Relaxed surfaces of YZrN2 (R-3m)

Miller indices refer to the conventional cell with roughly a = 3.3 Å, c = 16.6 Å. A slab's termination, or an adsorbate's site, needn't be the most stable one. Unless it was free, the lattice is the bulk crystal's, which may come from another functional.

A (10-14) slab with CO added as an adsorbate (CN16OY8Zr8), relaxed in r2SCAN with the first 16 atoms held:
34
Lattice="6.6514 0 0 0 6.7006 0 0 0 22.5007" pbc="T T F"
Y 1.663 1.736 6.47
Y 4.989 1.736 6.47
N 0 3.539 6.463
N 3.326 3.539 6.463
N 0 6.67 6.514
N 3.326 6.67 6.514
Zr 1.663 5.108 6.628
Zr 4.989 5.108 6.628
N 1.663 5.145 8.707
N 4.989 5.145 8.707
N 1.663 1.661 8.781
N 4.989 1.661 8.781
Zr 0 0.094 8.871
Zr 3.326 0.094 8.871
Y 0 3.362 8.861
Y 3.326 3.362 8.861
N 3.339 0.105 11.222
N 6.638 0.105 11.222
Zr 1.663 1.709 11.166
Zr 4.989 1.661 11.163
Y 1.663 5.105 11.166
Y 4.989 5.082 11.185
N 3.33 3.306 11.28
N 6.648 3.306 11.28
N 1.663 1.778 13.213
N 4.989 1.783 13.488
Zr 3.327 3.373 13.479
Zr 6.65 3.373 13.479
N 1.663 4.9 13.473
N 4.989 4.941 13.607
Y 0.021 0.013 13.718
Y 3.305 0.013 13.718
C 1.663 1.982 14.604
O 1.663 0.72 15.231

A (10-14) slab with CO added as an adsorbate (CN16OY8Zr8), relaxed in r2SCAN with the first 16 atoms held:
34
Lattice="6.6514 0 0 0 6.7006 0 0 0 22.5007" pbc="T T F"
Y 1.663 1.736 6.47
Y 4.989 1.736 6.47
N 0 3.539 6.463
N 3.326 3.539 6.463
N 0 6.67 6.514
N 3.326 6.67 6.514
Zr 1.663 5.108 6.628
Zr 4.989 5.108 6.628
N 1.663 5.145 8.707
N 4.989 5.145 8.707
N 1.663 1.661 8.781
N 4.989 1.661 8.781
Zr 0 0.094 8.871
Zr 3.326 0.094 8.871
Y 0 3.362 8.861
Y 3.326 3.362 8.861
N 0.003 0.11 11.214
N 3.336 0.108 11.221
Zr 1.654 1.689 11.151
Zr 4.982 1.667 11.162
Y 1.674 5.092 11.179
Y 4.989 5.096 11.159
N 3.334 3.314 11.313
N 6.645 3.315 11.277
N 1.626 1.783 13.238
N 5.03 1.789 13.394
Zr 6.618 3.34 13.426
Zr 3.377 3.383 13.515
N 1.675 4.895 13.536
N 4.976 4.915 13.59
Y 0.004 0.016 13.682
Y 3.309 0.063 13.681
C 1.539 1.606 14.639
O 2.69 2.115 15.187

A (10-14) slab with CO added as an adsorbate (CN16OY8Zr8), relaxed in r2SCAN with the first 16 atoms held:
34
Lattice="6.6514 0 0 0 6.7006 0 0 0 22.5007" pbc="T T F"
Y 1.663 1.736 6.47
Y 4.989 1.736 6.47
N 0 3.539 6.463
N 3.326 3.539 6.463
N 0 6.67 6.514
N 3.326 6.67 6.514
Zr 1.663 5.108 6.628
Zr 4.989 5.108 6.628
N 1.663 5.145 8.707
N 4.989 5.145 8.707
N 1.663 1.661 8.781
N 4.989 1.661 8.781
Zr 0 0.094 8.871
Zr 3.326 0.094 8.871
Y 0 3.362 8.861
Y 3.326 3.362 8.861
Zr 1.656 1.648 11.149
Zr 4.995 1.648 11.149
N 0 0.093 11.197
N 3.326 0.091 11.234
Y 1.656 5.094 11.152
Y 4.996 5.094 11.152
N 0 3.301 11.293
N 3.326 3.304 11.281
Zr 0 3.34 13.376
Zr 3.326 3.346 13.364
N 1.671 1.788 13.46
N 4.98 1.788 13.46
N 1.673 4.897 13.524
N 4.979 4.897 13.524
Y 0 0.008 13.608
Y 3.326 0.01 13.559
C 0 0.054 16.176
O 0 0.085 17.316
